Relaxed structures from a DFT study of Se on Si's site at the double Shockley stacking fault (6,2) on (0001) in SiC (P63mc); 4H polytype

They can include metastable forms, forms that only their symmetry keeps from distorting, and reference structures, such as a clean host or a free molecule. Many lattices were held, and may come from another functional. Learned potentials proposed many of the starting structures, and made any amorphous part.

A periodic cell with the fault and a point defect at one site (144 C, 1 Se and 143 Si atoms), relaxed in r2SCAN:
288
Lattice="9.2277 -5.3276 0 0 10.6552 0 -1.538 0.8879 30.1994" pbc="T T T"
Si 4.615 -2.665 0.009
Si 7.691 -2.664 0.01
Si 0.001 -0.001 0.009
Si 3.077 -0.001 0.01
Si 6.153 -0.001 0.009
Si 1.539 2.664 0.009
Si 4.615 2.663 0.009
Si 7.691 2.663 0.01
Si 0.001 5.327 0.01
Si 3.077 5.327 0.01
Si 6.153 5.327 0.01
Si 1.539 7.991 0.009
C 4.616 -2.665 1.895
C 7.692 -2.665 1.895
C 0.002 -0.001 1.894
C 3.078 -0.001 1.895
C 6.154 -0.001 1.894
C 1.54 2.663 1.895
C 4.616 2.663 1.894
C 7.691 2.663 1.895
C 0.002 5.327 1.895
C 3.078 5.327 1.895
C 6.154 5.327 1.895
C 1.54 7.99 1.895
Si 7.692 -4.441 2.526
Si 3.078 -1.777 2.526
Si 6.154 -1.777 2.526
Si 1.54 0.887 2.526
Si 4.616 0.887 2.526
Si 7.692 0.887 2.526
Si 0.002 3.551 2.526
Si 3.078 3.551 2.526
Si 6.154 3.551 2.526
Si 1.54 6.215 2.526
Si 4.616 6.215 2.526
Si 0.002 8.878 2.526
C 7.692 -4.441 4.417
C 3.078 -1.777 4.417
C 6.154 -1.777 4.417
C 1.54 0.887 4.417
C 4.616 0.887 4.417
C 7.692 0.887 4.417
C 0.002 3.55 4.417
C 3.078 3.551 4.417
C 6.154 3.551 4.417
C 1.54 6.214 4.417
C 4.616 6.215 4.417
C 0.002 8.878 4.417
Si 4.616 -2.665 5.041
Si 7.692 -2.665 5.041
Si 0.002 -0.001 5.041
Si 3.078 -0.001 5.041
Si 6.154 -0.001 5.041
Si 1.54 2.663 5.041
Si 4.616 2.663 5.041
Si 7.692 2.663 5.041
Si 0.002 5.326 5.041
Si 3.078 5.326 5.041
Si 6.154 5.327 5.041
Si 1.54 7.99 5.041
C 4.615 -2.664 6.926
C 7.691 -2.665 6.926
C 0.001 -0.001 6.926
C 3.077 -0.001 6.926
C 6.153 -0.001 6.926
C 1.539 2.663 6.926
C 4.615 2.663 6.926
C 7.691 2.663 6.926
C 0.001 5.327 6.926
C 3.077 5.327 6.926
C 6.153 5.327 6.926
C 1.539 7.991 6.926
Si 6.153 -3.553 7.557
Si 1.539 -0.889 7.557
Si 4.615 -0.889 7.558
Si 7.691 -0.889 7.557
Si 0.001 1.775 7.557
Si 3.077 1.775 7.557
Si 6.153 1.775 7.558
Si 1.539 4.439 7.558
Si 4.615 4.439 7.558
Si 7.691 4.439 7.558
Si 0.001 7.103 7.558
Si 3.077 7.103 7.558
C 6.153 -3.553 9.449
C 1.539 -0.888 9.448
C 4.615 -0.889 9.449
C 7.691 -0.889 9.449
C 0.001 1.775 9.449
C 3.077 1.775 9.448
C 6.153 1.775 9.449
C 1.539 4.439 9.449
C 4.615 4.439 9.449
C 7.691 4.439 9.449
C 0.001 7.103 9.449
C 3.077 7.103 9.449
Si 4.615 -2.665 10.073
Si 7.691 -2.665 10.073
Si 0.001 -0.001 10.073
Si 3.077 -0.001 10.073
Si 6.153 -0.001 10.074
Si 1.539 2.663 10.073
Si 4.615 2.663 10.073
Si 7.691 2.663 10.074
Si 0.001 5.327 10.074
Si 3.077 5.327 10.074
Si 6.153 5.327 10.074
Si 1.539 7.991 10.073
C 4.616 -2.665 11.959
C 7.691 -2.665 11.958
C 0.001 -0.001 11.959
C 3.077 -0.001 11.959
C 6.153 -0.001 11.959
C 1.539 2.663 11.959
C 4.614 2.662 11.958
C 7.69 2.663 11.96
C 0.001 5.328 11.96
C 3.076 5.327 11.96
C 6.152 5.326 11.96
C 1.539 7.992 11.958
Si 7.69 -4.44 12.585
Si 3.078 -1.777 12.585
Si 6.154 -1.777 12.586
Si 1.539 0.887 12.584
Si 4.616 0.886 12.585
Si 7.69 0.888 12.587
Si 6.151 3.55 12.585
Si 0.001 3.551 12.585
Si 3.077 3.551 12.586
Si 1.539 6.217 12.585
Si 4.614 6.215 12.587
Si 0.001 8.879 12.586
C 7.691 -4.44 14.472
C 3.079 -1.778 14.47
C 6.155 -1.778 14.471
C 1.54 0.887 14.471
C 4.617 0.886 14.471
C 7.691 0.888 14.474
C 6.149 3.549 14.471
C 0.001 3.552 14.472
C 3.076 3.551 14.473
C 1.539 6.219 14.471
C 4.614 6.214 14.474
C 0.001 8.88 14.473
Si 6.152 -3.553 15.1
Si 1.544 -0.889 15.096
Si 4.617 -0.89 15.1
Si 7.691 -0.888 15.1
Si 0.002 1.775 15.093
Si 3.08 1.771 15.096
Si 6.152 1.774 15.101
Si 1.537 4.445 15.092
Si 4.613 4.439 15.101
Si 7.684 4.437 15.092
Si 0 7.104 15.101
Si 3.078 7.104 15.101
C 1.545 -0.891 16.982
C 4.618 -0.89 16.98
C 7.691 -0.887 16.987
C 0.004 1.774 16.989
C 3.082 1.771 16.982
C 6.151 1.774 16.989
C 4.611 4.438 16.989
C 7.677 4.436 16.977
C 1.535 4.453 16.977
C 0 7.107 16.989
C 3.077 7.105 16.989
C 6.152 7.102 16.987
Si 4.616 -2.66 17.618
Si 7.685 -2.661 17.612
Si 3.079 -0.002 17.63
Si 6.15 -0.004 17.618
Si 1.555 2.674 17.563
Si 4.613 2.662 17.617
Si 7.687 2.662 17.614
Si -0.004 5.333 17.616
Si 3.076 5.331 17.614
Si 6.146 5.329 17.616
Si 1.539 7.993 17.617
Si 0 10.635 17.563
C 1.566 2.814 19.432
C -0.116 10.557 19.432
C 7.681 -2.658 19.494
C 3.127 -0.03 19.483
C 6.157 0.002 19.507
C 4.621 2.66 19.505
C 7.679 2.658 19.505
C -0.008 5.345 19.506
C 3.075 5.34 19.505
C 6.133 5.326 19.506
C 1.545 7.987 19.505
C 4.614 7.986 19.507
Si 3.077 -1.761 20.126
Si 6.144 -1.771 20.126
Si 4.601 0.879 20.126
Si 7.68 0.889 20.132
Si -0.03 3.573 20.142
Si 3.123 3.578 20.13
Si 6.151 3.552 20.134
Si 1.538 6.216 20.134
Si 4.609 6.223 20.132
Si 7.657 6.231 20.142
Si 0.001 8.826 20.13
Se 1.136 1.121 20.292
C 6.154 -1.777 22.02
C 4.622 0.886 22.02
C 7.691 0.89 22.021
C 3.078 3.548 22.018
C 0.003 3.564 22.03
C 6.154 3.55 22.022
C 1.54 6.215 22.022
C 4.613 6.213 22.021
C 7.68 6.207 22.03
C 0.005 8.88 22.018
C 3.082 8.873 22.02
C 1.565 0.872 22.182
Si 4.615 -0.888 22.653
Si 7.688 -0.882 22.657
Si -0.029 1.793 22.671
Si 3.122 1.783 22.679
Si 6.157 1.775 22.651
Si 1.539 4.443 22.658
Si 4.62 4.442 22.655
Si 7.687 4.437 22.658
Si 0.001 7.097 22.655
Si 3.079 7.099 22.651
Si 6.146 7.102 22.658
Si 1.555 9.723 22.679
C 4.613 -0.888 24.549
C 6.153 1.776 24.547
C 4.615 4.44 24.548
C 0 7.102 24.548
C 3.076 7.103 24.547
C 6.15 -3.551 24.551
C 7.688 -0.887 24.55
C -0.01 1.782 24.564
C 3.081 1.781 24.562
C 1.54 4.438 24.551
C 7.692 4.439 24.551
C 1.536 9.76 24.562
Si 6.151 -1.776 25.175
Si 1.534 0.89 25.176
Si 4.619 0.886 25.178
Si 7.689 0.888 25.174
Si -0.002 3.555 25.18
Si 3.078 3.557 25.181
Si 6.153 3.551 25.173
Si 1.539 6.215 25.173
Si 4.614 6.216 25.174
Si 7.686 6.216 25.18
Si -0.003 8.875 25.181
Si 3.08 8.876 25.179
C 3.077 -1.777 27.063
C 6.152 -1.776 27.061
C 1.538 0.888 27.061
C 4.616 0.887 27.063
C 7.69 0.888 27.06
C 0 3.554 27.064
C 3.077 3.553 27.064
C 6.152 3.551 27.06
C 1.538 6.216 27.06
C 4.614 6.215 27.06
C 7.688 6.214 27.065
C -0.001 8.878 27.064
Si 4.616 -2.665 27.694
Si 7.69 -2.664 27.694
Si 0 0 27.694
Si 3.077 0 27.693
Si 6.153 -0.001 27.693
Si 1.538 2.664 27.694
Si 4.615 2.664 27.693
Si 7.689 2.663 27.694
Si 0 5.329 27.694
Si 3.076 5.329 27.694
Si 6.151 5.326 27.694
Si 1.539 7.991 27.693
C 4.615 -2.665 29.585
C 7.691 -2.664 29.585
C 0.001 -0.001 29.585
C 3.077 -0.001 29.584
C 6.153 -0.001 29.585
C 1.539 2.663 29.585
C 4.615 2.663 29.584
C 7.69 2.663 29.585
C 0.001 5.328 29.585
C 3.077 5.328 29.585
C 6.152 5.327 29.585
C 1.539 7.991 29.585

A periodic cell with the fault and a point defect at one site (144 C, 1 Se and 143 Si atoms), relaxed in r2SCAN:
288
Lattice="9.2277 -5.3276 0 0 10.6552 0 -1.538 0.8879 30.1994" pbc="T T T"
Si 4.616 -2.665 0
Si 7.686 -2.662 0.003
Si 6.154 -0.001 0
Si 4.618 2.666 0.002
Si 7.688 2.663 0
Si 0.001 5.329 0.001
Si 3.076 5.329 0
Si 6.151 5.326 0.001
Si 1.538 7.987 0.002
C 7.694 -2.666 1.897
C 3.23 -0.088 1.864
C 6.166 -0.005 1.891
C 4.611 2.662 1.897
C 7.68 2.655 1.891
C 1.539 2.84 1.864
C 9.076 5.239 1.864
C -0.002 5.341 1.891
C 3.079 5.341 1.891
C 6.14 5.323 1.891
C 1.539 7.995 1.897
C 4.625 7.982 1.891
Se 1.539 0.888 1.983
Si 6.152 -1.776 2.534
Si 7.691 0.888 2.529
Si 6.154 3.552 2.533
Si 1.539 6.214 2.534
Si 4.615 6.215 2.529
Si 4.658 0.896 2.555
Si -0.028 3.585 2.555
Si 3.105 3.585 2.555
Si 7.647 6.223 2.555
Si -0.014 8.837 2.555
Si 3.092 8.838 2.555
C 7.687 -4.436 4.432
C 6.151 -1.775 4.425
C 4.619 0.891 4.431
C 7.691 0.888 4.423
C -0.004 3.553 4.432
C 3.082 3.553 4.431
C 6.156 3.553 4.425
C 1.539 6.212 4.425
C 4.615 6.215 4.423
C 0.002 8.874 4.431
C 3.076 8.874 4.431
C 1.539 0.888 4.49
Si 0.02 0.011 5.045
Si 3.058 0.011 5.045
Si 1.539 2.642 5.045
Si 4.615 -2.664 5.055
Si 7.689 -2.663 5.058
Si 6.153 0 5.055
Si 4.617 2.665 5.058
Si 7.691 2.663 5.056
Si 0.001 5.328 5.056
Si 3.077 5.328 5.056
Si 6.153 5.327 5.056
Si 1.539 7.989 5.058
C 4.616 -2.665 6.939
C 7.69 -2.663 6.94
C 3.084 -0.004 6.942
C 6.154 -0.001 6.939
C 1.539 2.673 6.943
C 4.615 2.664 6.94
C 7.689 2.663 6.939
C 0.001 5.33 6.939
C 3.077 5.33 6.939
C 6.151 5.327 6.939
C 1.539 7.991 6.94
C -0.007 10.651 6.943
Si 6.153 -3.553 7.571
Si 1.539 -0.884 7.567
Si 4.615 -0.888 7.572
Si 7.692 -0.888 7.571
Si 0.004 1.774 7.567
Si 3.074 1.774 7.567
Si 6.152 1.775 7.57
Si 1.539 4.441 7.572
Si 4.613 4.44 7.571
Si 7.69 4.44 7.572
Si 0 7.105 7.571
Si 3.077 7.105 7.571
C 6.153 -3.552 9.461
C 1.538 -0.887 9.46
C 4.617 -0.889 9.463
C 7.691 -0.887 9.461
C 0.001 1.776 9.46
C 3.076 1.776 9.46
C 6.152 1.776 9.461
C 1.538 4.443 9.464
C 4.613 4.441 9.461
C 7.688 4.439 9.463
C 0 7.105 9.461
C 3.077 7.105 9.461
Si 4.615 -2.663 10.086
Si 7.691 -2.664 10.085
Si 0 0 10.084
Si 3.077 0 10.084
Si 6.153 0 10.086
Si 1.539 2.665 10.084
Si 4.613 2.664 10.085
Si 7.689 2.664 10.086
Si 0.001 5.329 10.086
Si 3.076 5.329 10.086
Si 6.152 5.327 10.086
Si 1.538 7.993 10.085
C 4.615 -2.664 11.972
C 7.69 -2.663 11.971
C 0 0 11.971
C 3.077 0 11.971
C 6.153 0.001 11.972
C 1.539 2.665 11.971
C 4.614 2.664 11.971
C 7.69 2.664 11.972
C 0 5.329 11.972
C 3.077 5.329 11.972
C 6.152 5.328 11.972
C 1.539 7.992 11.971
Si 7.691 -4.439 12.597
Si 3.076 -1.775 12.597
Si 6.153 -1.775 12.597
Si 1.539 0.888 12.596
Si 4.614 0.888 12.597
Si 7.69 0.889 12.598
Si 0.001 3.552 12.597
Si 3.076 3.552 12.597
Si 6.152 3.552 12.597
Si 1.539 6.216 12.597
Si 4.614 6.216 12.598
Si 0 8.88 12.597
C 7.69 -4.439 14.484
C 3.076 -1.775 14.484
C 6.153 -1.775 14.484
C 1.539 0.888 14.483
C 4.614 0.889 14.484
C 7.69 0.888 14.484
C 0.001 3.552 14.484
C 3.077 3.552 14.483
C 6.152 3.552 14.484
C 1.539 6.216 14.484
C 4.615 6.216 14.484
C 0.001 8.88 14.484
Si 6.153 -3.551 15.109
Si 1.538 -0.887 15.109
Si 4.614 -0.887 15.109
Si 7.69 -0.887 15.109
Si 0.001 1.776 15.109
Si 3.076 1.776 15.109
Si 6.152 1.776 15.109
Si 1.539 4.44 15.109
Si 4.614 4.44 15.109
Si 7.69 4.44 15.109
Si 0.001 7.104 15.109
Si 3.076 7.104 15.109
C 6.152 -3.551 16.996
C 1.538 -0.887 16.996
C 4.614 -0.887 16.996
C 7.69 -0.887 16.996
C 0 1.777 16.996
C 3.076 1.777 16.996
C 6.152 1.777 16.996
C 1.538 4.44 16.996
C 4.614 4.44 16.996
C 7.69 4.44 16.996
C 0 7.104 16.996
C 3.076 7.104 16.996
Si 4.614 -2.663 17.621
Si 7.69 -2.663 17.621
Si 0 0.001 17.621
Si 3.076 0.001 17.621
Si 6.152 0.001 17.621
Si 1.538 2.665 17.621
Si 4.614 2.665 17.621
Si 7.69 2.665 17.621
Si 0 5.328 17.621
Si 3.076 5.328 17.621
Si 6.152 5.328 17.621
Si 1.538 7.992 17.621
C 4.613 -2.663 19.507
C 7.689 -2.663 19.508
C -0.001 0.001 19.508
C 3.075 0.001 19.507
C 6.151 0.001 19.507
C 1.537 2.665 19.508
C 4.613 2.665 19.507
C 7.689 2.665 19.507
C -0.001 5.329 19.507
C 3.075 5.329 19.507
C 6.151 5.329 19.507
C 1.537 7.993 19.507
Si 7.689 -4.438 20.132
Si 3.075 -1.775 20.132
Si 6.151 -1.775 20.132
Si 1.537 0.889 20.132
Si 4.613 0.889 20.132
Si 7.689 0.889 20.132
Si -0.001 3.553 20.132
Si 3.075 3.553 20.132
Si 6.151 3.553 20.132
Si 1.537 6.217 20.132
Si 4.613 6.217 20.132
Si -0.001 8.881 20.132
C 7.688 -4.438 22.019
C 3.074 -1.775 22.017
C 6.15 -1.775 22.018
C 1.536 0.889 22.019
C 4.612 0.889 22.017
C 7.688 0.889 22.017
C -0.002 3.553 22.019
C 3.074 3.553 22.018
C 6.15 3.553 22.017
C 1.536 6.217 22.017
C 4.612 6.217 22.017
C -0.002 8.88 22.018
Si 6.15 -3.551 22.648
Si 1.537 -0.887 22.648
Si 4.612 -0.887 22.647
Si 7.688 -0.887 22.648
Si -0.001 1.777 22.649
Si 3.074 1.777 22.648
Si 6.15 1.777 22.647
Si 1.536 4.441 22.648
Si 4.613 4.441 22.647
Si 7.688 4.441 22.648
Si -0.001 7.104 22.647
Si 3.074 7.105 22.647
C 6.15 -3.551 24.54
C 1.537 -0.887 24.54
C 4.612 -0.887 24.539
C 7.688 -0.887 24.54
C -0.001 1.777 24.542
C 3.075 1.777 24.54
C 6.151 1.777 24.537
C 1.537 4.441 24.54
C 4.614 4.441 24.539
C 7.689 4.44 24.54
C -0.001 7.103 24.539
C 3.075 7.104 24.537
Si 7.688 -4.439 25.164
Si 3.075 -1.776 25.162
Si 6.149 -1.774 25.162
Si 1.538 0.888 25.164
Si 4.614 0.889 25.162
Si 7.688 0.889 25.162
Si -0.001 3.553 25.165
Si 3.076 3.553 25.162
Si 6.151 3.551 25.162
Si 1.538 6.217 25.162
Si 4.612 6.217 25.162
Si -0.001 8.878 25.162
C 6.149 -1.774 27.047
C 4.616 0.889 27.048
C 7.687 0.89 27.048
C 6.151 3.549 27.048
C 3.078 3.554 27.047
C 1.54 6.218 27.048
C 4.611 6.217 27.048
C 0 8.876 27.047
C 3.076 8.877 27.048
C 1.539 0.887 27.052
C 0 3.554 27.052
C 7.688 6.215 27.052
Si 4.614 -2.664 27.682
Si 7.684 -2.66 27.678
Si 3.083 -0.004 27.675
Si 6.152 0 27.682
Si 1.543 2.667 27.677
Si 4.613 2.663 27.682
Si 7.689 2.664 27.682
Si 0 5.336 27.675
Si 3.075 5.328 27.682
Si 6.144 5.324 27.675
Si 1.538 7.992 27.682
Si 0 10.649 27.677
C 7.677 -2.657 29.57
C 3.089 -0.007 29.56
C 6.154 0.001 29.578
C 1.552 2.671 29.569
C 4.614 2.662 29.578
C 7.688 2.665 29.578
C 0 5.342 29.56
C 3.074 5.328 29.578
C 6.14 5.32 29.56
C 1.54 7.992 29.578
C 4.614 7.989 29.578
C 0.001 10.64 29.57
Si 1.544 0.884 30.164
Si 0 3.558 30.164
Si 7.684 6.212 30.165

A periodic cell with the fault and a point defect at one site (144 C, 1 Se and 143 Si atoms), relaxed in r2SCAN:
288
Lattice="9.2277 -5.3276 0 0 10.6552 0 -1.538 0.8879 30.1994" pbc="T T T"
Si 4.623 -2.669 0.004
Si 7.691 -2.665 0.009
Si 6.161 -0.005 0.004
Si 4.614 2.663 0.009
Si 7.682 2.659 0.004
Si 0.001 5.337 0.004
Si 3.077 5.337 0.004
Si 6.144 5.322 0.004
Si 1.539 7.993 0.009
C 3.279 -0.116 1.827
C 1.538 2.889 1.83
C 9.027 5.212 1.827
C 7.695 -2.668 1.898
C 6.184 -0.008 1.891
C 7.67 2.64 1.892
C 4.61 2.66 1.898
C 6.122 5.319 1.892
C -0.007 5.356 1.892
C 3.084 5.356 1.892
C 1.539 7.997 1.898
C 4.636 7.967 1.891
Si 6.156 -1.78 2.525
Se 1.54 0.888 2.506
Si 4.664 0.88 2.528
Si 7.691 0.887 2.525
Si 6.149 3.548 2.524
Si -0.018 3.596 2.529
Si 3.095 3.596 2.529
Si 1.538 6.22 2.525
Si 4.615 6.214 2.525
Si 7.641 6.207 2.528
Si -0.03 8.841 2.528
Si 3.108 8.841 2.528
C 3.081 -1.779 4.422
C 6.153 -1.778 4.421
C 4.619 0.884 4.422
C 7.69 0.887 4.422
C 0 3.556 4.423
C 3.076 3.556 4.423
C 6.151 3.55 4.421
C 1.538 6.216 4.422
C 4.614 6.215 4.422
C 7.685 6.212 4.423
C -0.004 8.876 4.422
C 1.538 0.888 4.615
Si 7.689 -2.665 5.048
Si 4.614 2.663 5.047
Si 1.538 7.991 5.047
Si 4.618 -2.667 5.05
Si 3.101 -0.015 5.077
Si 6.157 -0.004 5.05
Si 1.538 2.693 5.077
Si 7.686 2.66 5.05
Si 0 5.332 5.051
Si 3.076 5.332 5.051
Si 6.147 5.324 5.05
Si -0.026 10.64 5.076
C 4.616 -2.664 6.938
C 7.69 -2.665 6.935
C 6.153 -0.003 6.938
C 4.612 2.663 6.935
C 7.686 2.663 6.937
C 0 5.33 6.938
C 3.074 5.33 6.938
C 6.149 5.325 6.937
C 1.537 7.993 6.935
C 3.086 -0.007 6.956
C 1.537 2.677 6.956
C -0.012 10.648 6.956
Si 4.621 -0.893 7.58
Si 7.691 -0.888 7.569
Si -0.002 1.776 7.573
Si 3.077 1.777 7.573
Si 6.15 1.773 7.569
Si 1.537 4.45 7.58
Si 4.611 4.439 7.569
Si 7.681 4.434 7.58
Si -0.002 7.105 7.569
Si 3.076 7.105 7.569
Si 6.152 7.101 7.569
Si 1.537 9.766 7.573
C 4.617 -0.89 9.468
C 7.69 -0.888 9.461
C -0.001 1.776 9.464
C 3.075 1.776 9.464
C 6.15 1.774 9.461
C 1.537 4.444 9.468
C 4.611 4.439 9.461
C 7.684 4.437 9.468
C -0.002 7.105 9.461
C 3.076 7.105 9.461
C 6.151 7.102 9.461
C 1.537 9.767 9.464
Si 4.614 -2.665 10.089
Si 7.689 -2.664 10.087
Si 3.076 -0.001 10.087
Si 6.153 -0.001 10.089
Si 1.537 2.665 10.087
Si 4.613 2.663 10.087
Si 7.687 2.663 10.089
Si -0.001 5.329 10.089
Si 3.075 5.329 10.089
Si 6.149 5.326 10.089
Si 1.537 7.991 10.087
Si -0.003 10.654 10.087
C 4.614 -2.665 11.974
C 7.689 -2.664 11.973
C -0.001 0 11.973
C 3.075 0 11.973
C 6.152 0 11.974
C 1.537 2.664 11.973
C 4.613 2.664 11.973
C 7.689 2.663 11.974
C -0.001 5.329 11.974
C 3.076 5.328 11.974
C 6.15 5.328 11.974
C 1.537 7.992 11.973
Si 7.689 -4.44 12.599
Si 3.075 -1.776 12.599
Si 6.151 -1.776 12.6
Si 1.537 0.888 12.599
Si 4.613 0.888 12.599
Si 7.689 0.888 12.601
Si -0.001 3.552 12.599
Si 3.075 3.552 12.6
Si 6.151 3.551 12.6
Si 1.537 6.216 12.6
Si 4.613 6.216 12.601
Si -0.001 8.879 12.6
C 7.69 -4.439 14.486
C 3.076 -1.775 14.485
C 6.152 -1.775 14.486
C 1.538 0.889 14.485
C 4.614 0.889 14.486
C 7.69 0.889 14.487
C 0 3.552 14.486
C 3.076 3.552 14.486
C 6.152 3.552 14.486
C 1.538 6.217 14.486
C 4.614 6.216 14.487
C 0 8.88 14.486
Si 6.152 -3.551 15.112
Si 1.538 -0.887 15.111
Si 4.614 -0.887 15.111
Si 7.69 -0.887 15.112
Si 0 1.776 15.111
Si 3.076 1.776 15.111
Si 6.152 1.776 15.112
Si 1.538 4.441 15.111
Si 4.614 4.44 15.112
Si 7.69 4.44 15.111
Si 0 7.104 15.112
Si 3.076 7.104 15.112
C 6.153 -3.551 16.998
C 1.539 -0.887 16.997
C 4.614 -0.887 16.998
C 7.69 -0.887 16.998
C 0.001 1.777 16.997
C 3.076 1.777 16.997
C 6.152 1.777 16.998
C 1.538 4.441 16.997
C 4.615 4.441 16.998
C 7.69 4.441 16.998
C 0.001 7.105 16.998
C 3.076 7.105 16.998
Si 4.614 -2.663 17.623
Si 7.69 -2.663 17.623
Si 0.001 0.001 17.623
Si 3.076 0.001 17.623
Si 6.152 0.001 17.623
Si 1.539 2.665 17.623
Si 4.614 2.665 17.623
Si 7.69 2.665 17.623
Si 0 5.329 17.623
Si 3.076 5.329 17.623
Si 6.152 5.329 17.623
Si 1.538 7.992 17.623
C 4.614 -2.662 19.509
C 7.69 -2.662 19.509
C 0.001 0.002 19.509
C 3.076 0.002 19.509
C 6.152 0.002 19.509
C 1.539 2.666 19.509
C 4.615 2.666 19.509
C 7.69 2.665 19.509
C 0.001 5.329 19.509
C 3.077 5.329 19.509
C 6.153 5.329 19.509
C 1.538 7.993 19.509
Si 7.69 -4.438 20.135
Si 3.076 -1.774 20.134
Si 6.152 -1.774 20.135
Si 1.538 0.89 20.135
Si 4.614 0.89 20.134
Si 7.69 0.889 20.134
Si 0 3.553 20.135
Si 3.077 3.553 20.134
Si 6.152 3.554 20.134
Si 1.538 6.217 20.134
Si 4.615 6.217 20.134
Si 0.001 8.881 20.134
C 7.69 -4.437 22.02
C 3.076 -1.773 22.019
C 6.152 -1.774 22.02
C 1.538 0.89 22.02
C 4.614 0.89 22.019
C 7.69 0.89 22.019
C 0 3.553 22.02
C 3.076 3.554 22.02
C 6.152 3.554 22.019
C 1.538 6.218 22.019
C 4.614 6.218 22.019
C 0 8.882 22.02
Si 4.614 -0.886 22.65
Si 6.152 1.778 22.648
Si 4.614 4.442 22.65
Si 0 7.106 22.65
Si 3.076 7.106 22.648
Si 6.152 -3.55 22.651
Si 1.538 -0.886 22.651
Si 7.69 -0.886 22.651
Si 0 1.778 22.652
Si 3.076 1.778 22.651
Si 1.538 4.442 22.65
Si 7.69 4.442 22.65
C 6.152 -3.551 24.543
C 1.539 -0.886 24.543
C 4.615 -0.887 24.541
C 7.69 -0.886 24.543
C 0 1.778 24.544
C 3.076 1.777 24.543
C 6.152 1.778 24.537
C 1.538 4.442 24.542
C 4.613 4.441 24.541
C 7.69 4.442 24.542
C 0 7.106 24.541
C 3.076 7.105 24.537
Si 7.69 -4.438 25.168
Si 3.077 -1.776 25.163
Si 6.153 -1.775 25.167
Si 1.539 0.89 25.168
Si 4.617 0.89 25.163
Si 7.689 0.891 25.163
Si 0.001 3.554 25.168
Si 3.076 3.553 25.167
Si 6.151 3.551 25.163
Si 1.54 6.219 25.163
Si 4.612 6.218 25.163
Si 0 8.882 25.167
C 4.62 0.889 27.047
C 7.688 0.893 27.047
C 6.15 3.549 27.047
C 1.541 6.22 27.047
C 4.61 6.216 27.047
C 3.079 8.876 27.047
C 6.153 -1.776 27.053
C 1.542 0.887 27.055
C 0.001 3.555 27.055
C 3.076 3.552 27.053
C 7.688 6.215 27.055
C 0 8.881 27.053
Si 4.616 -2.665 27.684
Si 7.69 -2.663 27.686
Si 0.001 0.001 27.687
Si 3.088 -0.005 27.673
Si 6.155 0.001 27.684
Si 1.539 2.665 27.686
Si 4.613 2.662 27.684
Si 7.689 2.667 27.684
Si 0.001 5.34 27.673
Si 3.074 5.328 27.684
Si 6.142 5.322 27.673
Si 1.54 7.995 27.684
C 7.693 -2.665 29.584
C 0.001 0.003 29.584
C 3.098 -0.012 29.554
C 6.16 -0.002 29.577
C 1.536 2.662 29.584
C 4.61 2.659 29.577
C 7.689 2.67 29.578
C 3.07 5.326 29.578
C 6.132 5.315 29.554
C 0.001 5.351 29.555
C 1.541 7.997 29.577
C 4.619 7.986 29.578
Si 1.568 0.871 30.172
Si 0.001 3.584 30.172
Si 7.661 6.199 30.172
